Relaxed structures: P63/mmc Ti2AlN(0001) on Ia-3 Y2O3(110)

20 cells of Ti2AlN(0001) on 2 of Y2O3(110), with [10-10] along [001]; the film is strained by +2.7% and +0.6% in the plane and −0.8% along its normal. The learned potential PET-MAD placed the film on the substrate, for up to three pairs of terminations. DFT then relaxed up to 6 Å on each side of the interface, with the rest of the substrate held and the rest of the film rigid, and the same atoms of each slab alone.

The interface (40 Al, 40 N, 120 O, 80 Ti and 80 Y atoms), relaxed in r2SCAN+rVV10:
360
Lattice="6.1113 8.6428 0 -12.2227 8.6428 0 0 0 44.8" pbc="T T F"
O -3.744 8.007 7.037
O 5.423 8.007 7.037
O -7.068 9.467 7.023
O 2.099 9.467 7.023
O -5.24 5.138 7.11
Y 1.737 5.123 7.07
O -8.296 13.781 7.11
Y -1.319 13.765 7.07
O -0.431 5.522 7.233
O -3.487 14.165 7.233
Y -1.753 7.263 7.285
Y -7.842 11.571 7.271
Y 1.325 11.571 7.271
Y -4.809 15.906 7.285
O 2.05 3.072 7.357
O -2.675 3.271 7.419
Y -4.915 9.826 7.444
Y 4.252 9.826 7.444
O -1.006 11.714 7.357
O -5.731 11.913 7.419
Y -4.772 6.605 8.649
Y 4.395 6.605 8.649
O -9.924 8.548 8.649
O -0.757 8.548 8.649
O -7.128 6.404 8.78
O 2.039 6.404 8.78
O -0.489 2.272 8.934
Y -1.496 4.283 8.9
O -3.545 10.914 8.934
Y -4.552 12.926 8.9
Y -7.665 8.625 8.966
Y 1.502 8.625 8.966
O -2.563 6.33 9.055
O -5.618 14.972 9.055
O -5.429 8.737 9.302
O 3.738 8.737 9.302
Y -10.536 10.656 9.252
Y -1.369 10.656 9.252
O -8.204 10.816 9.295
O 0.963 10.816 9.295
O -2.573 3.25 10.713
O -5.1 5.609 10.692
Y -1.328 7.403 10.665
O -5.628 11.893 10.713
O -8.156 14.252 10.692
Y -4.384 16.046 10.665
O -0.473 5.261 10.797
O -3.529 13.904 10.797
Y -1.347 1.367 10.876
Y -7.439 5.679 10.896
Y 1.728 5.679 10.896
Y -4.403 10.01 10.876
O 2.052 3.471 10.962
O -8.332 7.836 11.038
O 0.835 7.836 11.038
O -1.004 12.114 10.962
Y -4.769 3.394 11.117
O -11.372 9.431 11.051
O -2.205 9.431 11.051
Y -7.825 12.037 11.117
O -5.25 8.638 12.426
O 3.917 8.638 12.426
Y -1.726 4.462 12.502
O -2.329 6.713 12.507
Y -4.782 13.105 12.502
O -5.385 15.356 12.507
Y 1.528 2.161 12.745
Y -4.583 6.482 12.745
Y 4.583 6.482 12.745
O -8.44 10.482 12.664
O 0.727 10.482 12.664
Y -1.528 10.803 12.745
O -0.727 2.482 12.826
O -3.782 11.125 12.826
O -6.838 6.251 12.983
O 2.329 6.251 12.983
Y -7.441 8.502 12.988
Y 1.726 8.502 12.988
O -3.917 4.326 13.064
O -6.973 12.969 13.064
Y -1.329 0.94 14.373
Y -4.385 9.583 14.373
O 2.194 3.515 14.452
O -0.862 5.123 14.461
O -11.228 9.496 14.534
O -2.061 9.496 14.534
O -0.862 12.158 14.452
O -3.917 13.766 14.461
Y -1.726 7.282 14.616
Y -7.838 11.603 14.616
Y 1.329 11.603 14.616
Y -4.782 15.924 14.616
O -8.694 7.704 14.699
O 0.473 7.704 14.699
O -4.05 7.377 14.772
O 5.117 7.377 14.772
O -6.584 9.722 14.78
O 2.583 9.722 14.78
Y -7.838 5.542 14.86
Y 1.329 5.542 14.86
O -0.994 2.119 16.25
Y 1.329 2.301 16.244
O -3.782 4.231 16.168
O -4.05 10.761 16.25
Y -1.726 10.944 16.244
O -6.838 12.874 16.168
O -6.584 6.624 16.406
O 2.583 6.624 16.406
Y -1.528 4.321 16.488
Y -7.639 8.643 16.488
Y 1.528 8.643 16.488
Y -4.583 12.964 16.488
O -8.694 10.661 16.569
O 0.473 10.661 16.569
Y -4.385 6.342 16.731
O -2.061 6.524 16.726
Y -7.441 14.984 16.731
O -5.117 15.167 16.726
O 0.727 4.412 16.807
O -2.329 13.055 16.807
Y -4.385 3.101 18.116
Y -7.441 11.743 18.116
O -8.694 7.563 18.195
O 0.473 7.563 18.195
O -11.228 9.908 18.203
O -2.061 9.908 18.203
O -6.584 9.582 18.276
O 2.583 9.582 18.276
Y -1.329 1.361 18.359
Y -7.441 5.683 18.359
Y 1.726 5.683 18.359
O -4.05 7.79 18.441
O 5.117 7.79 18.441
Y -4.385 10.004 18.359
O -2.194 3.52 18.514
O -5.25 5.128 18.523
O -5.25 12.163 18.514
O -8.306 13.77 18.523
Y -10.893 7.703 18.602
Y -1.726 7.703 18.602
O 0.849 4.33 19.925
O -2.196 12.942 19.919
Y -7.86 8.786 20.027
Y 1.348 8.762 19.993
O -8.418 11.022 20.038
O 0.746 11.018 19.981
O -2.336 6.191 20.138
Y -4.602 6.498 20.226
Y -10.661 10.788 20.247
Y -1.522 10.819 20.222
O -5.409 14.802 20.179
O -6.824 6.81 20.276
O 2.343 6.813 20.285
Y -7.642 15.099 20.261
Y -1.317 4.213 20.445
O -0.754 1.913 20.451
O -10.059 8.62 20.485
O -0.852 8.642 20.475
O -3.785 10.512 20.459
Y -4.401 12.839 20.475
O -5.06 5.138 21.907
Y -7.414 5.303 21.88
Y 1.751 5.28 21.892
Y -1.685 7.36 22.021
Y 1.363 11.646 21.996
O -8.119 13.767 22.026
O -2.587 3.446 22.114
O 5.17 7.804 22.125
O -6.956 9.456 22.056
O 2.142 9.527 22.094
O 2.09 3.096 22.24
O -3.881 7.734 22.2
O -0.861 11.72 22.243
O -5.638 12.025 22.162
Y -4.821 15.899 22.186
Y -1.732 1.243 22.258
O -0.529 5.484 22.322
Y -4.771 9.854 22.277
Y -7.848 11.57 22.254
O -3.51 14.049 22.273
O -9.866 8.755 23.207
O 2.286 6.756 23.344
O -0.748 8.765 23.285
O -6.794 6.745 23.362
O -0.501 2.362 23.561
O -3.493 10.95 23.551
Y -4.77 6.348 23.787
Y 4.398 6.45 23.823
Y -1.463 4.227 23.921
Y 1.284 8.488 23.945
Y -4.511 12.907 23.92
Y -7.893 8.528 23.957
Y -10.636 10.572 24.05
Y -1.486 10.626 24.047
O -5.513 14.968 24.234
O -8.315 10.792 24.372
O -2.665 5.903 25.286
O 0.42 10.217 25.446
O -5.073 7.709 25.501
O 2.908 8.539 25.502
Ti -8.231 10.921 26.323
Ti -5.298 15.24 26.251
Ti -3.574 4.55 26.644
Ti -3.337 7.53 26.641
Ti -0.927 5.831 26.688
Ti -6.144 6.276 26.721
Ti 1.899 7.078 26.733
Ti 4.534 8.348 26.725
Ti -0.577 8.885 26.735
Ti -5.795 9.166 26.716
Ti 2.166 10.122 26.673
Ti -0.243 11.823 26.711
Ti -1.147 2.745 26.761
Ti 1.523 4.054 26.764
Ti -3.072 10.578 26.783
Ti -5.481 12.255 26.839
Ti -2.752 13.565 26.771
Ti -7.929 13.973 26.829
Ti -8.587 7.951 26.884
Ti -10.991 9.662 26.891
N -1.908 4.361 27.822
N 0.823 5.654 27.827
N -4.356 6.098 27.796
N -1.607 7.391 27.814
N 1.16 8.686 27.843
N -4.057 9.104 27.838
N 3.894 9.973 27.838
N -6.532 10.813 27.808
N 1.466 11.721 27.798
N -8.962 12.523 27.805
N -0.996 13.426 27.824
N -6.198 13.861 27.827
N -3.487 15.127 27.83
N -5.902 16.839 27.825
N 0.532 2.635 27.907
N 3.587 6.947 27.889
N -6.802 7.816 27.894
N -9.247 9.544 27.885
N -1.302 10.421 27.862
N -3.751 12.141 27.901
Ti -0.518 1.182 29.014
Ti -2.944 2.928 28.964
Ti -0.197 4.231 28.992
Ti -5.362 4.648 28.953
Ti 2.539 5.514 29.003
Ti -2.627 5.947 28.971
Ti -7.801 6.345 29.011
Ti 0.119 7.242 28.968
Ti -5.051 7.661 28.993
Ti -10.321 8.026 28.998
Ti 2.871 8.549 29.005
Ti -2.318 8.951 28.977
Ti -7.522 9.422 28.978
Ti 0.443 10.278 29
Ti -4.771 10.669 29.007
Ti -9.936 11.124 28.99
Ti -2 11.996 28.999
Ti -7.258 12.361 28.971
Ti -4.489 13.742 28.978
Ti -6.881 15.438 28.966
Al -1.196 2.782 31.214
Al 1.554 4.079 31.214
Al -3.64 4.511 31.214
Al -0.89 5.807 31.214
Al -6.085 6.239 31.214
Al 1.86 7.104 31.214
Al -3.335 7.536 31.214
Al -8.529 7.968 31.214
Al 4.61 8.4 31.214
Al -0.585 8.832 31.214
Al -5.779 9.264 31.214
Al -10.974 9.697 31.214
Al 2.165 10.129 31.214
Al -3.029 10.561 31.214
Al -8.224 10.993 31.214
Al -0.279 11.857 31.214
Al -5.474 12.289 31.214
Al -2.724 13.586 31.214
Al -7.918 14.018 31.214
Al -5.168 15.314 31.214
Ti -0.487 1.19 33.407
Ti -2.932 2.919 33.407
Ti -0.181 4.215 33.407
Ti -5.376 4.647 33.407
Ti 2.569 5.512 33.407
Ti -2.626 5.944 33.407
Ti -7.821 6.376 33.407
Ti 0.124 7.24 33.407
Ti -5.071 7.673 33.407
Ti -10.265 8.105 33.407
Ti 2.874 8.537 33.407
Ti -2.321 8.969 33.407
Ti -7.515 9.401 33.407
Ti 0.43 10.265 33.407
Ti -4.765 10.697 33.407
Ti -9.96 11.13 33.407
Ti -2.015 11.994 33.407
Ti -7.21 12.426 33.407
Ti -4.459 13.722 33.407
Ti -6.904 15.451 33.407
N 0.531 2.629 34.544
N -1.914 4.358 34.544
N 0.837 5.654 34.544
N -4.358 6.087 34.544
N 3.587 6.951 34.544
N -1.608 7.383 34.544
N -6.803 7.815 34.544
N 1.142 8.679 34.544
N -4.053 9.111 34.544
N -9.247 9.544 34.544
N 3.892 9.976 34.544
N -1.302 10.408 34.544
N -6.497 10.84 34.544
N 1.448 11.704 34.544
N -3.747 12.136 34.544
N -8.942 12.569 34.544
N -0.997 13.433 34.544
N -6.192 13.865 34.544
N -3.441 15.161 34.544
N -5.886 16.89 34.544
Ti -1.2 2.77 35.701
Ti 1.55 4.066 35.701
Ti -3.644 4.498 35.701
Ti -0.894 5.795 35.701
Ti -6.089 6.227 35.701
Ti 1.856 7.091 35.701
Ti -3.339 7.523 35.701
Ti -8.533 7.955 35.701
Ti 4.606 8.388 35.701
Ti -0.589 8.82 35.701
Ti -5.783 9.252 35.701
Ti -10.978 9.684 35.701
Ti 2.161 10.116 35.701
Ti -3.033 10.548 35.701
Ti -8.228 10.98 35.701
Ti -0.283 11.845 35.701
Ti -5.478 12.277 35.701
Ti -2.728 13.573 35.701
Ti -7.922 14.005 35.701
Ti -5.172 15.302 35.701
Al -0.487 1.171 37.917
Al -2.932 2.899 37.917
Al -0.182 4.195 37.917
Al -5.376 4.628 37.917
Al 2.568 5.492 37.917
Al -2.626 5.924 37.917
Al -7.821 6.356 37.917
Al 0.124 7.22 37.917
Al -5.071 7.652 37.917
Al -10.266 8.085 37.917
Al 2.874 8.517 37.917
Al -2.321 8.949 37.917
Al -7.515 9.381 37.917
Al 0.429 10.245 37.917
Al -4.765 10.678 37.917
Al -9.96 11.11 37.917
Al -2.015 11.974 37.917
Al -7.21 12.406 37.917
Al -4.46 13.703 37.917
Al -6.904 15.431 37.917

The strained slab of P63/mmc Ti2AlN(0001) alone (40 Al, 40 N and 80 Ti atoms), relaxed in r2SCAN+rVV10:
160
Lattice="6.1113 8.6428 0 -12.2227 8.6428 0 0 0 25.6" pbc="T T F"
Ti -1.193 2.813 7.198
Ti 1.558 4.109 7.199
Ti -3.637 4.541 7.199
Ti -0.887 5.838 7.199
Ti -6.082 6.27 7.199
Ti 1.863 7.134 7.199
Ti -3.332 7.566 7.199
Ti -8.526 7.998 7.199
Ti 4.613 8.43 7.199
Ti -0.581 8.863 7.199
Ti -5.776 9.295 7.199
Ti -10.971 9.727 7.199
Ti 2.169 10.159 7.199
Ti -3.026 10.591 7.199
Ti -8.221 11.023 7.199
Ti -0.276 11.887 7.198
Ti -5.471 12.319 7.199
Ti -2.72 13.616 7.199
Ti -7.915 14.048 7.198
Ti -5.165 15.345 7.199
N 0.539 2.67 8.303
N -1.905 4.398 8.303
N 0.845 5.695 8.303
N -4.35 6.127 8.303
N 3.595 6.991 8.303
N -1.6 7.423 8.303
N -6.794 7.855 8.303
N 1.151 8.719 8.303
N -4.044 9.152 8.303
N -9.239 9.584 8.303
N 3.901 10.016 8.304
N -1.294 10.448 8.303
N -6.489 10.88 8.304
N 1.456 11.744 8.304
N -3.739 12.177 8.303
N -8.933 12.609 8.304
N -0.988 13.473 8.303
N -6.183 13.905 8.303
N -3.433 15.201 8.303
N -5.878 16.93 8.303
Ti -0.48 1.228 9.454
Ti -2.924 2.957 9.454
Ti -0.174 4.253 9.455
Ti -5.369 4.686 9.455
Ti 2.576 5.55 9.455
Ti -2.619 5.982 9.454
Ti -7.813 6.414 9.454
Ti 0.131 7.278 9.455
Ti -5.063 7.71 9.454
Ti -10.258 8.143 9.454
Ti 2.881 8.575 9.454
Ti -2.313 9.007 9.455
Ti -7.508 9.439 9.455
Ti 0.437 10.303 9.455
Ti -4.758 10.735 9.455
Ti -9.953 11.168 9.454
Ti -2.008 12.032 9.455
Ti -7.202 12.464 9.455
Ti -4.452 13.76 9.455
Ti -6.897 15.489 9.454
Al -1.185 2.825 11.682
Al 1.565 4.121 11.682
Al -3.63 4.553 11.682
Al -0.879 5.85 11.682
Al -6.074 6.282 11.682
Al 1.871 7.146 11.682
Al -3.324 7.579 11.682
Al -8.518 8.011 11.682
Al 4.621 8.443 11.682
Al -0.574 8.875 11.682
Al -5.768 9.307 11.682
Al -10.963 9.739 11.682
Al 2.176 10.171 11.682
Al -3.018 10.604 11.682
Al -8.213 11.036 11.682
Al -0.268 11.9 11.682
Al -5.463 12.332 11.682
Al -2.713 13.628 11.682
Al -7.907 14.061 11.682
Al -5.157 15.357 11.682
Ti -0.476 1.233 13.875
Ti -2.921 2.962 13.875
Ti -0.171 4.258 13.875
Ti -5.365 4.69 13.875
Ti 2.579 5.554 13.875
Ti -2.615 5.987 13.875
Ti -7.81 6.419 13.875
Ti 0.135 7.283 13.875
Ti -5.06 7.715 13.875
Ti -10.254 8.147 13.875
Ti 2.885 8.579 13.875
Ti -2.31 9.012 13.875
Ti -7.504 9.444 13.875
Ti 0.44 10.308 13.875
Ti -4.754 10.74 13.875
Ti -9.949 11.172 13.875
Ti -2.004 12.037 13.875
Ti -7.199 12.469 13.875
Ti -4.449 13.765 13.875
Ti -6.893 15.494 13.875
N 0.542 2.672 15.012
N -1.903 4.401 15.012
N 0.847 5.697 15.012
N -4.347 6.129 15.012
N 3.597 6.994 15.012
N -1.597 7.426 15.012
N -6.792 7.858 15.012
N 1.153 8.722 15.012
N -4.042 9.154 15.012
N -9.236 9.586 15.012
N 3.903 10.018 15.012
N -1.292 10.451 15.012
N -6.486 10.883 15.012
N 1.458 11.747 15.012
N -3.736 12.179 15.012
N -8.931 12.611 15.012
N -0.986 13.476 15.012
N -6.181 13.908 15.012
N -3.431 15.204 15.012
N -5.875 16.933 15.012
Ti -1.189 2.813 16.169
Ti 1.561 4.109 16.169
Ti -3.634 4.541 16.169
Ti -0.883 5.838 16.169
Ti -6.078 6.27 16.169
Ti 1.867 7.134 16.169
Ti -3.328 7.566 16.169
Ti -8.523 7.998 16.169
Ti 4.617 8.43 16.169
Ti -0.578 8.863 16.169
Ti -5.773 9.295 16.169
Ti -10.967 9.727 16.169
Ti 2.172 10.159 16.169
Ti -3.022 10.591 16.169
Ti -8.217 11.023 16.169
Ti -0.272 11.887 16.169
Ti -5.467 12.32 16.169
Ti -2.717 13.616 16.169
Ti -7.912 14.048 16.169
Ti -5.161 15.345 16.169
Al -0.477 1.213 18.385
Al -2.921 2.942 18.385
Al -0.171 4.238 18.385
Al -5.366 4.67 18.385
Al 2.579 5.535 18.385
Al -2.616 5.967 18.385
Al -7.81 6.399 18.385
Al 0.135 7.263 18.385
Al -5.06 7.695 18.385
Al -10.255 8.127 18.385
Al 2.885 8.559 18.385
Al -2.31 8.992 18.385
Al -7.505 9.424 18.385
Al 0.44 10.288 18.385
Al -4.755 10.72 18.385
Al -9.949 11.152 18.385
Al -2.004 12.017 18.385
Al -7.199 12.449 18.385
Al -4.449 13.745 18.385
Al -6.893 15.474 18.385

The interface (40 Al, 40 N, 120 O, 80 Ti and 80 Y atoms), relaxed in r2SCAN+rVV10:
360
Lattice="6.1113 8.6428 0 -12.2227 8.6428 0 0 0 44.8" pbc="T T F"
O 0.858 4.26 7.078
O -8.394 10.981 7.141
O 0.773 10.981 7.141
O -2.197 12.902 7.078
O -2.515 5.924 7.297
O -6.718 6.985 7.339
O 2.449 6.985 7.339
Y -7.908 8.86 7.267
Y 1.259 8.86 7.267
O -5.571 14.566 7.297
Y 1.542 2.227 7.446
Y -1.514 10.87 7.446
Y -4.557 6.529 7.474
Y 4.61 6.529 7.474
O -0.659 1.963 7.649
Y -1.24 4.171 7.621
O -3.715 10.606 7.649
Y -4.295 12.814 7.621
O -9.955 8.663 7.686
O -0.788 8.663 7.686
Y -7.443 5.346 8.788
Y 1.724 5.346 8.788
O -3.915 7.834 9.022
O 5.252 7.834 9.022
O -5.128 5.229 9.065
Y -1.715 7.266 9.098
O -6.97 9.462 9.087
O 2.197 9.462 9.087
O -8.183 13.872 9.065
Y -4.771 15.909 9.098
Y -7.813 11.641 9.177
Y 1.353 11.641 9.177
O -2.564 3.384 9.319
O -0.466 5.402 9.321
O -5.62 12.027 9.319
O -3.521 14.044 9.321
Y -1.69 1.26 9.425
O 2.087 3.109 9.364
Y -4.746 9.903 9.425
O -0.969 11.751 9.364
O -9.899 8.544 10.734
O -0.732 8.544 10.734
O -7.11 6.441 10.809
O 2.057 6.441 10.809
Y -4.788 6.633 10.855
Y 4.379 6.633 10.855
O -0.462 2.312 11.001
O -3.517 10.955 11.001
Y -1.515 4.332 11.073
O -2.58 6.342 11.135
Y -7.643 8.645 11.087
Y 1.524 8.645 11.087
Y -4.57 12.975 11.073
O -5.636 14.985 11.135
Y -10.487 10.668 11.304
Y -1.32 10.668 11.304
O -8.169 10.855 11.305
O 0.998 10.855 11.305
O -5.371 8.72 11.397
O 3.796 8.72 11.397
Y -10.496 7.422 12.694
Y -1.329 7.422 12.694
O -2.583 3.242 12.773
O -5.117 5.587 12.782
O -5.638 11.884 12.773
O -8.173 14.229 12.782
Y -1.329 1.361 12.937
O -0.473 5.26 12.855
Y -7.441 5.683 12.937
Y 1.726 5.683 12.937
Y -4.385 10.004 12.937
O -3.529 13.903 12.855
O 2.061 3.468 13.02
O -0.994 12.111 13.02
O -8.306 7.841 13.093
O 0.861 7.841 13.093
O -11.361 9.449 13.101
O -2.194 9.449 13.101
Y -4.782 3.381 13.181
Y -7.838 12.024 13.181
O -5.25 8.638 14.489
O 3.917 8.638 14.489
Y -1.726 4.462 14.565
O -2.329 6.713 14.571
Y -4.782 13.105 14.565
O -5.385 15.356 14.571
O -8.44 10.482 14.727
O 0.727 10.482 14.727
Y 1.528 2.161 14.809
Y -4.583 6.482 14.809
Y 4.583 6.482 14.809
Y -1.528 10.803 14.809
O -0.727 2.482 14.89
O -3.782 11.125 14.89
O -6.838 6.251 15.046
O 2.329 6.251 15.046
O -3.917 4.326 15.128
Y -7.441 8.502 15.052
Y 1.726 8.502 15.052
O -6.973 12.969 15.128
Y -1.329 0.94 16.436
Y -4.385 9.583 16.436
O 2.194 3.515 16.516
O -0.862 5.123 16.524
O -0.862 12.158 16.516
O -3.917 13.766 16.524
O -11.228 9.496 16.597
O -2.061 9.496 16.597
Y -1.726 7.282 16.68
Y -7.838 11.603 16.68
Y 1.329 11.603 16.68
Y -4.782 15.924 16.68
O -4.05 7.377 16.835
O 5.117 7.377 16.835
O -8.694 7.704 16.762
O 0.473 7.704 16.762
O -6.584 9.722 16.844
O 2.583 9.722 16.844
Y -7.838 5.542 16.923
Y 1.329 5.542 16.923
O -3.782 4.231 18.232
O -6.838 12.874 18.232
O -0.994 2.119 18.313
Y 1.329 2.301 18.308
O -4.05 10.761 18.313
Y -1.726 10.944 18.308
O -6.584 6.624 18.47
O 2.583 6.624 18.47
Y -1.528 4.321 18.551
Y -7.639 8.643 18.551
Y 1.528 8.643 18.551
O -8.694 10.661 18.632
O 0.473 10.661 18.632
Y -4.583 12.964 18.551
Y -4.385 6.342 18.794
O -2.061 6.524 18.789
Y -7.441 14.984 18.794
O -5.117 15.167 18.789
O 0.727 4.412 18.87
O -2.329 13.055 18.87
Y -4.406 3.123 20.211
Y -7.447 11.733 20.172
O -8.667 7.519 20.259
O 0.499 7.594 20.273
O -6.571 9.559 20.322
O 2.573 9.625 20.26
O -11.222 9.925 20.287
O -2.066 9.938 20.307
Y -1.367 1.339 20.414
Y -7.434 5.645 20.447
Y 1.711 5.704 20.438
O 5.142 7.792 20.415
Y -4.376 10.017 20.41
O -8.371 13.742 20.478
O -2.14 3.563 20.603
O -5.24 5.16 20.553
O -3.994 7.755 20.586
O -5.267 12.139 20.615
Y -4.764 16.31 20.637
Y -1.679 7.755 20.66
Y -7.791 8.741 22.045
Y 1.374 8.912 22.039
O -8.524 10.96 22
O 0.542 11.084 21.974
O -2.252 13.018 22.101
O -5.263 14.704 22.125
O 0.82 4.403 22.245
Y -10.718 10.731 22.228
Y -7.583 15.03 22.189
O -2.126 6.181 22.311
Y -4.492 6.437 22.301
O 2.398 6.954 22.333
O -6.709 6.763 22.395
O -0.668 2.007 22.477
Y -1.41 4.093 22.547
O -3.802 10.589 22.501
Y -1.548 10.853 22.457
O -9.984 8.625 22.553
O -0.844 8.701 22.616
Y -4.438 12.758 22.693
O 2.769 10.256 23.155
O 5.518 7.865 23.455
O -8.346 13.528 23.491
Y 1.895 5.503 23.934
O -6.891 9.464 23.886
Y -7.524 5.402 23.982
Y -4.731 15.922 24.017
Y -1.691 7.427 24.119
O -3.883 7.652 24.109
Y 4.503 9.523 24.134
Y -7.839 11.521 24.079
Y 1.478 11.708 24.068
Y -4.827 9.644 24.153
O -0.808 11.964 24.433
O -5.748 11.968 24.514
O -3.581 13.932 24.464
O -0.102 5.636 25.325
O -2.898 4.112 25.426
O 2.418 3.792 25.489
O -5.448 5.74 25.462
Ti -1.126 11.722 26.396
Ti -3.541 13.645 26.443
Ti -4.255 7.37 26.456
Ti -6.198 12.171 26.524
Ti -2.151 2.697 26.733
Ti 0.683 3.956 26.677
Ti -1.77 5.627 26.7
Ti 0.882 6.955 26.718
Ti -6.74 9.194 26.668
Ti 0.299 0.915 26.819
Ti -4.526 4.429 26.756
Ti 3.455 5.2 26.752
Ti -6.917 6.123 26.804
Ti -9.449 7.894 26.835
Ti 1.264 9.973 26.771
Ti -9.15 10.948 26.798
Ti 3.691 8.269 26.856
Ti -1.516 8.713 26.862
Ti -3.873 10.408 26.88
Ti -6.081 15.265 26.855
N -2.863 11.94 27.747
N -1.093 4.09 27.841
N -6.277 4.517 27.825
N 1.664 5.38 27.838
N -3.529 5.842 27.805
N -5.931 7.596 27.792
N -0.451 10.182 27.827
N -5.655 10.594 27.837
N -5.316 13.626 27.774
N -1.401 1.086 27.926
N 1.337 2.388 27.868
N -3.85 2.796 27.875
N -8.711 6.279 27.861
N 4.412 6.677 27.909
N -0.793 7.101 27.887
N -11.162 8.007 27.949
N 1.953 8.395 27.877
N -3.234 8.817 27.875
N -8.396 9.318 27.872
N -8.076 12.315 27.868
Ti -4.611 12.072 28.937
Ti -1.903 13.296 28.937
Ti -0.38 2.539 29.008
Ti 2.364 3.823 29.027
Ti -2.819 4.239 29.016
Ti -0.079 5.527 29
Ti -5.233 6.003 28.998
Ti 2.666 6.81 29.008
Ti -2.533 7.248 28.982
Ti -7.678 7.728 28.999
Ti 0.245 8.549 29.021
Ti -4.945 8.979 28.975
Ti -10.139 9.463 29.035
Ti 2.979 9.867 29.03
Ti -2.16 10.347 28.99
Ti -7.356 10.752 28.973
Ti 0.527 11.598 28.985
Ti -7.069 13.731 28.991
Ti -4.314 15.03 29.005
Ti 5.43 8.138 29.062
Al 0.34 0.923 31.226
Al -2.105 2.651 31.226
Al 0.645 3.948 31.226
Al -4.55 4.38 31.226
Al 3.395 5.244 31.226
Al -1.799 5.676 31.226
Al -6.994 6.109 31.226
Al 0.951 6.973 31.226
Al -4.244 7.405 31.226
Al -9.438 7.837 31.226
Al 3.701 8.269 31.226
Al -1.494 8.701 31.226
Al -6.688 9.133 31.226
Al 1.256 9.998 31.226
Al -3.938 10.43 31.226
Al -9.133 10.862 31.226
Al -1.188 11.726 31.226
Al -6.383 12.159 31.226
Al -3.633 13.455 31.226
Al -6.077 15.183 31.226
Ti -0.368 2.514 33.419
Ti 2.382 3.81 33.419
Ti -2.812 4.242 33.419
Ti -0.062 5.539 33.419
Ti -5.257 5.971 33.419
Ti 2.688 6.835 33.419
Ti -2.507 7.267 33.419
Ti -7.702 7.7 33.419
Ti 5.438 8.132 33.419
Ti 0.243 8.564 33.419
Ti -4.951 8.996 33.419
Ti -10.146 9.428 33.419
Ti 2.993 9.86 33.419
Ti -2.201 10.292 33.419
Ti -7.396 10.725 33.419
Ti 0.549 11.589 33.419
Ti -4.646 12.021 33.419
Ti -1.896 13.317 33.419
Ti -7.09 13.749 33.419
Ti -4.34 15.046 33.419
N -1.385 1.075 34.556
N 1.365 2.371 34.556
N -3.83 2.803 34.556
N -1.08 4.099 34.556
N -6.274 4.532 34.556
N 1.67 5.396 34.556
N -3.524 5.828 34.556
N -8.719 6.26 34.556
N 4.42 6.692 34.556
N -0.774 7.124 34.556
N -5.969 7.556 34.556
N -11.163 7.989 34.556
N 1.976 8.421 34.556
N -3.219 8.853 34.556
N -8.413 9.285 34.556
N -0.469 10.149 34.556
N -5.663 10.581 34.556
N -2.913 11.878 34.556
N -8.108 12.31 34.556
N -5.358 13.607 34.556
Ti 0.35 0.931 35.713
Ti -2.095 2.659 35.713
Ti 0.655 3.956 35.713
Ti -4.539 4.388 35.713
Ti 3.406 5.252 35.713
Ti -1.789 5.684 35.713
Ti -6.984 6.117 35.713
Ti 0.961 6.981 35.713
Ti -4.234 7.413 35.713
Ti -9.428 7.845 35.713
Ti 3.711 8.277 35.713
Ti -1.483 8.709 35.713
Ti -6.678 9.142 35.713
Ti 1.267 10.006 35.713
Ti -3.928 10.438 35.713
Ti -9.123 10.87 35.713
Ti -1.178 11.734 35.713
Ti -6.372 12.166 35.713
Ti -3.622 13.463 35.713
Ti -6.067 15.191 35.713
Al -0.349 2.521 37.929
Al 2.401 3.817 37.929
Al -2.794 4.249 37.929
Al -0.044 5.546 37.929
Al -5.238 5.978 37.929
Al 2.707 6.842 37.929
Al -2.488 7.274 37.929
Al -7.683 7.706 37.929
Al 5.457 8.139 37.929
Al 0.262 8.571 37.929
Al -4.933 9.003 37.929
Al -10.127 9.435 37.929
Al 3.012 9.867 37.929
Al -2.183 10.299 37.929
Al -7.377 10.732 37.929
Al 0.568 11.596 37.929
Al -4.627 12.028 37.929
Al -1.877 13.324 37.929
Al -7.072 13.757 37.929
Al -4.322 15.053 37.929
